Relaxed structures from a DFT study of the etch step (*O)2Si(OH)2 + H2O(g) + H2O(g) → (*O)Si(OH)3 + *OH + H2O(g) (H2O breaking the Si-O back bond, with a second H2O as the proton's relay; once the site has reacted with 1 H2O) on α-cristobalite SiO2(101) with 4.9 single silanols per nm²

They can include metastable forms and reference structures, such as a clean host or a free molecule. Learned potentials proposed many of the starting structures, and made any amorphous part.

A slab (H20O66Si32), relaxed in r2SCAN+rVV10 with the first 40 atoms held:
118
Lattice="12.8567 0 0 -2.0524 12.6918 0 0 0 25" pbc="T T F"
H 7.08 2.814 6
H 3.353 5.987 6
H -0.375 9.16 6
H 8.755 12.333 6
H 1.73 0.184 6.474
H 10.859 3.357 6.474
H 7.132 6.53 6.474
H 3.405 9.703 6.474
O 5.86 1.102 7.332
O 2.133 4.275 7.332
O 11.262 7.448 7.332
O 7.535 10.621 7.332
Si 6.589 2.542 7.355
Si 2.862 5.715 7.355
Si -0.866 8.888 7.355
Si 8.264 12.061 7.355
Si 2.254 0.295 7.843
O 9.267 0.518 7.774
Si 11.383 3.467 7.843
O 5.539 3.691 7.774
Si 7.656 6.64 7.843
O 1.812 6.864 7.774
Si 3.929 9.813 7.843
O 10.941 10.037 7.774
O 0 2.816 7.898
O 9.129 5.989 7.898
O 5.402 9.162 7.898
O 1.675 12.335 7.898
Si 5.232 0.017 8.345
O 2.383 1.84 8.29
Si 1.505 3.19 8.345
O 11.512 5.013 8.29
Si 10.634 6.363 8.345
O 7.785 8.186 8.29
Si 6.907 9.536 8.345
O 4.058 11.358 8.29
O 7.806 2.577 8.414
O 4.078 5.75 8.414
O 0.351 8.923 8.414
O 9.481 12.096 8.414
Si 9.111 1.72 8.846
Si 1.648 8.061 8.846
Si 10.775 11.238 8.847
O 10.407 2.682 8.863
Si 5.379 4.892 8.854
O 6.68 5.848 8.863
O 2.948 9.022 8.866
O -0.771 12.186 8.865
O 1.537 3.921 9.773
O 10.673 7.013 9.819
O 6.928 10.162 9.831
O 5.199 0.573 9.882
O 8.964 1.136 10.342
O 1.443 7.446 10.325
O 10.53 10.67 10.335
O 5.222 4.298 10.352
O 0.334 2.141 11.209
Si 0.92 3.646 11.225
O 9.201 5.37 11.226
Si 4.522 0.463 11.348
Si 10.005 6.776 11.261
O 5.504 8.474 11.261
Si 6.268 9.902 11.284
O 1.679 11.744 11.493
O 3.491 1.7 11.581
O -0.209 4.746 11.579
O 9.004 7.987 11.604
O 5.184 11.044 11.668
Si 9.568 1.384 11.826
Si 1.953 7.619 11.848
Si 11.074 10.833 11.847
Si 5.725 4.501 11.879
H 5.559 11.924 11.862
O 11.065 0.811 11.953
O 3.426 7.006 12.047
O -0.343 10.106 11.959
O 7.197 3.881 12.138
O 9.627 2.956 12.203
O 2.065 9.19 12.225
O -1.538 12.383 12.242
Si 12.599 1.112 12.317
O 2.109 3.836 12.3
O 5.829 6.062 12.258
Si 8.743 4.297 12.351
O 11.162 6.766 12.393
Si 4.955 7.419 12.366
O 7.442 9.938 12.395
Si 1.156 10.509 12.383
O 5.622 0.584 12.529
Si 3.321 2.856 12.721
Si -0.39 5.875 12.733
O 8.617 0.523 12.805
O 0.906 6.843 12.811
Si 8.766 9.098 12.764
O 10.03 10.108 12.843
O 4.704 3.697 12.85
H 4.749 11.049 13.542
H 8.239 0.939 13.602
O -0.084 1.796 13.783
O 8.954 4.94 13.834
O 5.034 8.056 13.851
O 1.21 10.935 13.973
Si 5.871 0.277 14.112
H 0.831 1.847 14.109
O 2.829 2.262 14.144
H 9.862 4.92 14.169
O -0.74 5.159 14.153
H 5.902 8.242 14.227
O 8.459 8.376 14.186
H -0.345 4.298 14.327
H 8.8 7.487 14.326
O 4.427 11.499 14.339
H 1.517 10.228 14.55
H 3.432 1.632 14.601
H 6.664 2.331 14.555
O 6.911 1.409 14.678
H 1.847 12.343 14.778
O 4.486 0.412 14.974

A slab (H20O66Si32), relaxed in r2SCAN+rVV10 with the first 40 atoms held:
118
Lattice="12.8567 0 0 -2.0524 12.6918 0 0 0 25" pbc="T T F"
H 7.08 2.814 6
H 3.353 5.987 6
H -0.375 9.16 6
H 8.755 12.333 6
H 1.73 0.184 6.474
H 10.859 3.357 6.474
H 7.132 6.53 6.474
H 3.405 9.703 6.474
O 5.86 1.102 7.332
O 2.133 4.275 7.332
O 11.262 7.448 7.332
O 7.535 10.621 7.332
Si 6.589 2.542 7.355
Si 2.862 5.715 7.355
Si -0.866 8.888 7.355
Si 8.264 12.061 7.355
Si 2.254 0.295 7.843
O 9.267 0.518 7.774
Si 11.383 3.467 7.843
O 5.539 3.691 7.774
Si 7.656 6.64 7.843
O 1.812 6.864 7.774
Si 3.929 9.813 7.843
O 10.941 10.037 7.774
O 0 2.816 7.898
O 9.129 5.989 7.898
O 5.402 9.162 7.898
O 1.675 12.335 7.898
Si 5.232 0.017 8.345
O 2.383 1.84 8.29
Si 1.505 3.19 8.345
O 11.512 5.013 8.29
Si 10.634 6.363 8.345
O 7.785 8.186 8.29
Si 6.907 9.536 8.345
O 4.058 11.358 8.29
O 7.806 2.577 8.414
O 4.078 5.75 8.414
O 0.351 8.923 8.414
O 9.481 12.096 8.414
Si 9.109 1.719 8.843
Si 10.772 11.235 8.843
O 10.409 2.679 8.865
Si 5.38 4.892 8.853
O 6.682 5.847 8.864
Si 1.65 8.064 8.853
O 2.951 9.022 8.862
O -0.778 12.19 8.867
O 1.512 3.898 9.788
O 10.679 7.018 9.817
O 6.94 10.17 9.825
O 5.216 0.589 9.875
O 8.947 1.131 10.335
O 1.473 7.47 10.343
O 10.503 10.637 10.313
O 5.231 4.294 10.354
O 9.257 5.344 11.226
Si 4.536 0.44 11.338
O 0.354 2.179 11.349
Si 0.945 3.679 11.269
Si 10.021 6.772 11.261
O 5.554 8.462 11.258
Si 6.293 9.902 11.281
O 1.701 11.727 11.442
O 3.506 1.691 11.57
O -0.162 4.786 11.646
O 8.992 7.957 11.611
O 5.2 11.034 11.666
Si 9.583 1.354 11.806
Si 11.104 10.769 11.805
O 11.078 0.752 11.876
Si 5.768 4.495 11.871
Si 1.993 7.688 11.865
O -0.316 10.051 11.852
H 5.574 11.91 11.873
O 7.241 3.873 12.112
O 3.458 7.045 12.066
O 9.67 2.922 12.192
O 2.103 9.25 12.237
O -1.525 12.33 12.186
Si 12.599 1.036 12.3
O 2.177 3.861 12.299
Si 8.791 4.268 12.343
O 5.849 6.05 12.26
O 11.177 6.793 12.392
Si 4.996 7.424 12.375
O 7.477 9.955 12.381
Si 1.134 10.538 12.398
O 5.626 0.569 12.531
Si 3.382 2.86 12.687
O 8.675 0.497 12.822
Si -0.352 5.957 12.761
O 0.948 6.903 12.828
Si 8.779 9.088 12.757
O 10.072 10.062 12.831
O 4.769 3.666 12.855
H 8.221 0.941 13.568
H 4.777 11.009 13.557
O -0.044 1.627 13.823
O 8.993 4.893 13.834
O 5.122 8.057 13.857
O 0.931 10.985 13.923
Si 5.902 0.247 14.109
H 2.047 2.021 14.234
O 2.986 2.252 14.16
H 9.899 4.891 14.171
O -0.718 5.307 14.212
H 6.002 8.219 14.215
O 8.441 8.392 14.186
O 4.512 11.501 14.348
H 8.857 7.549 14.39
H 1.532 11.587 14.4
H 12.511 1.062 14.54
H 6.687 2.319 14.496
O 6.957 1.404 14.628
H -0.059 4.765 14.651
H 3.939 1.03 14.845
O 4.531 0.262 14.98

A slab (H20O66Si32), relaxed in r2SCAN+rVV10 with the first 40 atoms held:
118
Lattice="12.8567 0 0 -2.0524 12.6918 0 0 0 25" pbc="T T F"
H 7.08 2.814 6
H 3.353 5.987 6
H -0.375 9.16 6
H 8.755 12.333 6
H 1.73 0.184 6.474
H 10.859 3.357 6.474
H 7.132 6.53 6.474
H 3.405 9.703 6.474
O 5.86 1.102 7.332
O 2.133 4.275 7.332
O 11.262 7.448 7.332
O 7.535 10.621 7.332
Si 6.589 2.542 7.355
Si 2.862 5.715 7.355
Si -0.866 8.888 7.355
Si 8.264 12.061 7.355
Si 2.254 0.295 7.843
O 9.267 0.518 7.774
Si 11.383 3.467 7.843
O 5.539 3.691 7.774
Si 7.656 6.64 7.843
O 1.812 6.864 7.774
Si 3.929 9.813 7.843
O 10.941 10.037 7.774
O 0 2.816 7.898
O 9.129 5.989 7.898
O 5.402 9.162 7.898
O 1.675 12.335 7.898
Si 5.232 0.017 8.345
O 2.383 1.84 8.29
Si 1.505 3.19 8.345
O 11.512 5.013 8.29
Si 10.634 6.363 8.345
O 7.785 8.186 8.29
Si 6.907 9.536 8.345
O 4.058 11.358 8.29
O 7.806 2.577 8.414
O 4.078 5.75 8.414
O 0.351 8.923 8.414
O 9.481 12.096 8.414
Si 9.109 1.721 8.844
Si 10.777 11.237 8.848
O 10.408 2.679 8.865
Si 5.379 4.892 8.852
O 6.68 5.847 8.862
Si 1.65 8.064 8.852
O 2.951 9.02 8.863
O -0.775 12.19 8.864
O 1.528 3.866 9.809
O 10.652 7.019 9.818
O 6.924 10.157 9.832
O 5.249 0.603 9.855
O 8.942 1.141 10.343
O 5.206 4.304 10.348
O 10.545 10.66 10.336
O 1.451 7.493 10.351
O 9.137 5.409 11.223
Si 4.471 0.444 11.262
O 0.161 2.182 11.252
Si 0.879 3.632 11.26
Si 9.956 6.807 11.252
O 5.474 8.468 11.251
Si 6.203 9.916 11.259
O 1.619 11.724 11.273
O 3.455 1.707 11.417
O -0.179 4.807 11.589
O 8.964 8.034 11.578
O 5.078 11.037 11.565
H 5.398 11.942 11.689
Si 9.477 1.415 11.844
Si 5.675 4.497 11.886
Si 1.915 7.703 11.888
Si 11.032 10.856 11.865
O 10.942 0.794 12.088
O 3.381 7.087 12.139
O -0.384 10.159 12.072
O 9.584 2.991 12.18
O 7.155 3.904 12.155
O -1.618 12.419 12.225
O 5.748 6.055 12.283
O 2.012 9.269 12.276
Si 12.491 1.122 12.361
O 2.042 3.703 12.387
Si 8.698 4.332 12.357
O 11.112 6.791 12.387
Si 4.932 7.446 12.393
O 7.361 9.983 12.395
Si 1.139 10.622 12.354
O 5.45 0.598 12.544
Si 3.318 2.742 12.663
Si -0.42 5.933 12.732
Si 8.692 9.135 12.74
O 8.442 0.636 12.8
O 4.649 3.654 12.818
O 0.853 6.924 12.833
O 9.955 10.145 12.839
H 3.685 12.527 13.074
O 8.943 4.987 13.826
O 1.332 11.35 13.803
O -0.158 1.755 13.85
O 5.125 8.109 13.861
O 2.936 1.949 14.037
H 6.542 2.236 14.121
H 9.856 4.963 14.148
O 8.358 8.39 14.148
H 3.413 1.13 14.213
H 0.759 1.743 14.165
O -0.781 5.215 14.152
H 6.025 8.136 14.208
H 5.212 11.085 14.21
H 8.77 7.537 14.319
Si 7.95 0.536 14.359
H -0.314 4.402 14.371
O 4.879 11.955 14.455
H 1.324 10.8 14.589
O 7.163 1.886 14.769
O 9.194 0.273 15.358
H 9.9 0.918 15.42

A slab (H20O66Si32), relaxed in r2SCAN+rVV10 with the first 40 atoms held:
118
Lattice="12.8567 0 0 -2.0524 12.6918 0 0 0 25" pbc="T T F"
H 7.08 2.814 6
H 3.353 5.987 6
H -0.375 9.16 6
H 8.755 12.333 6
H 1.73 0.184 6.474
H 10.859 3.357 6.474
H 7.132 6.53 6.474
H 3.405 9.703 6.474
O 5.86 1.102 7.332
O 2.133 4.275 7.332
O 11.262 7.448 7.332
O 7.535 10.621 7.332
Si 6.589 2.542 7.355
Si 2.862 5.715 7.355
Si -0.866 8.888 7.355
Si 8.264 12.061 7.355
Si 2.254 0.294 7.843
O 9.266 0.518 7.774
Si 11.383 3.467 7.843
O 5.539 3.691 7.774
Si 7.656 6.64 7.843
O 1.812 6.864 7.774
Si 3.929 9.813 7.843
O 10.942 10.037 7.774
O 0 2.816 7.898
O 9.129 5.989 7.898
O 5.402 9.162 7.898
O 1.675 12.335 7.898
Si 5.232 0.017 8.345
O 2.383 1.84 8.29
Si 1.505 3.19 8.345
O 11.512 5.013 8.29
Si 10.634 6.363 8.345
O 7.785 8.186 8.29
Si 6.907 9.536 8.345
O 4.058 11.358 8.29
O 7.806 2.577 8.414
O 4.078 5.75 8.414
O 0.351 8.923 8.414
O 9.48 12.096 8.414
Si 9.112 1.722 8.845
Si 1.649 8.062 8.847
Si 10.775 11.238 8.845
O 10.408 2.682 8.864
Si 5.379 4.892 8.854
O 6.681 5.847 8.863
O 2.949 9.022 8.866
O -0.772 12.186 8.866
O 1.533 3.91 9.78
O 10.669 7.009 9.822
O 6.927 10.168 9.829
O 5.203 0.577 9.877
O 8.976 1.138 10.342
O 1.452 7.449 10.327
O 10.525 10.661 10.328
O 5.22 4.3 10.353
O 0.332 2.141 11.236
Si 0.929 3.642 11.24
O 9.216 5.351 11.236
Si 10.007 6.765 11.267
O 5.541 8.445 11.25
Si 6.266 9.893 11.278
Si 4.555 0.468 11.357
O 1.716 11.748 11.517
O 3.511 1.692 11.596
O -0.194 4.748 11.601
O 8.999 7.971 11.612
O 5.144 10.994 11.662
Si 9.585 1.367 11.822
Si 1.968 7.626 11.849
Si 11.086 10.818 11.833
H 5.483 11.894 11.819
Si 5.731 4.494 11.879
O -0.328 10.092 11.928
O 11.077 0.801 12.014
O 3.441 7.012 12.049
O 7.202 3.869 12.129
O 9.631 2.933 12.212
O 2.076 9.195 12.229
O -1.522 12.366 12.226
Si 12.624 1.097 12.344
O 2.122 3.826 12.31
O 5.838 6.05 12.271
Si 8.749 4.276 12.358
O 11.169 6.769 12.394
Si 4.973 7.413 12.367
O 7.451 9.953 12.383
Si 1.163 10.511 12.378
O 5.692 0.598 12.495
O 8.585 0.47 12.723
Si 3.334 2.845 12.737
Si -0.378 5.888 12.742
O 0.919 6.854 12.814
Si 8.765 9.098 12.755
O 10.046 10.091 12.835
O 4.716 3.69 12.856
H 8.729 0.34 13.664
H 4.865 11.172 13.674
O -0.038 1.741 13.821
O 8.949 4.922 13.839
O 5.066 8.066 13.845
O 1.175 10.958 13.962
Si 5.975 0.445 14.1
H 0.883 1.814 14.126
O 2.851 2.245 14.158
H 9.845 4.876 14.198
O -0.729 5.203 14.176
H 5.941 8.209 14.223
O 8.438 8.396 14.184
H 6.626 2.57 14.277
H -0.241 4.415 14.434
H 8.816 7.529 14.361
O 4.744 11.779 14.418
H 3.457 1.591 14.588
H 1.1 10.237 14.593
O 6.807 1.711 14.666
H 1.972 12.289 14.7
O 4.543 0.403 14.901

A slab (H20O66Si32), relaxed in r2SCAN+rVV10 with the first 40 atoms held:
118
Lattice="12.8567 0 0 -2.0524 12.6918 0 0 0 25" pbc="T T F"
H 7.08 2.814 6
H 3.353 5.987 6
H -0.375 9.16 6
H 8.755 12.333 6
H 1.73 0.184 6.474
H 10.859 3.357 6.474
H 7.132 6.53 6.474
H 3.405 9.703 6.474
O 5.86 1.102 7.332
O 2.133 4.275 7.332
O 11.262 7.448 7.332
O 7.535 10.621 7.332
Si 6.589 2.542 7.355
Si 2.862 5.715 7.355
Si -0.866 8.888 7.355
Si 8.264 12.061 7.355
Si 2.254 0.295 7.843
O 9.267 0.518 7.774
Si 11.383 3.467 7.843
O 5.539 3.691 7.774
Si 7.656 6.64 7.843
O 1.812 6.864 7.774
Si 3.929 9.813 7.843
O 10.941 10.037 7.774
O 0 2.816 7.898
O 9.129 5.989 7.898
O 5.402 9.162 7.898
O 1.675 12.335 7.898
Si 5.232 0.017 8.345
O 2.383 1.84 8.29
Si 1.505 3.19 8.345
O 11.512 5.013 8.29
Si 10.634 6.363 8.345
O 7.785 8.186 8.29
Si 6.907 9.536 8.345
O 4.058 11.358 8.29
O 7.806 2.577 8.414
O 4.078 5.75 8.414
O 0.351 8.923 8.414
O 9.481 12.096 8.414
Si 9.109 1.72 8.842
Si 10.774 11.236 8.844
O 10.407 2.678 8.866
Si 5.378 4.892 8.855
O 6.681 5.847 8.862
Si 1.65 8.063 8.853
O 2.951 9.021 8.862
O -0.774 12.186 8.865
O 1.538 3.9 9.787
O 10.655 7.021 9.819
O 6.939 10.173 9.824
O 5.236 0.569 9.884
O 8.953 1.114 10.337
O 1.462 7.467 10.341
O 10.503 10.653 10.32
O 5.216 4.302 10.351
O 0.262 2.153 11.205
Si 0.905 3.636 11.237
O 9.183 5.401 11.244
Si 4.53 0.421 11.338
Si 9.994 6.802 11.268
O 5.584 8.411 11.252
Si 6.262 9.875 11.256
O 1.716 11.696 11.432
H 5.301 11.885 11.511
O 3.501 1.657 11.565
O -0.195 4.764 11.59
O 8.999 8.022 11.619
O 5.087 10.945 11.587
Si 9.586 1.379 11.803
Si 11.09 10.819 11.816
Si 5.721 4.473 11.885
Si 1.964 7.66 11.871
O -0.345 10.069 11.891
O 11.054 0.756 11.995
O 9.638 2.955 12.119
O 7.201 3.856 12.096
O 3.443 7.046 12.067
O -1.512 12.377 12.17
Si 12.604 1.082 12.309
O 2.082 3.755 12.336
Si 8.738 4.285 12.332
O 5.821 6.025 12.3
O 2.061 9.22 12.263
O 11.162 6.788 12.389
Si 4.983 7.403 12.38
O 7.428 10.013 12.379
Si 1.122 10.53 12.399
O 5.633 0.531 12.53
Si 3.328 2.798 12.717
Si -0.383 5.905 12.732
O 4.685 3.667 12.829
O 0.92 6.853 12.814
Si 8.752 9.155 12.754
O 10.026 10.147 12.837
O 8.606 0.608 12.855
H 6.906 12.534 13.322
H 4.807 11.013 13.568
O -0.067 1.718 13.792
O 8.963 4.851 13.838
O 5.108 8.093 13.84
O 0.968 11.005 13.926
Si 6.086 0.337 14.075
H 0.848 1.747 14.116
O 2.876 2.147 14.132
H 9.881 4.88 14.143
O -0.754 5.203 14.155
H 5.99 8.192 14.216
O 8.387 8.475 14.184
H 1.575 11.638 14.338
O 4.818 11.635 14.311
H 7.693 1.797 14.397
H -0.265 4.413 14.405
H 3.479 1.499 14.543
H 8.892 7.71 14.474
O 6.82 1.603 14.749
O 4.655 0.266 14.94
H 4.779 0.181 15.891
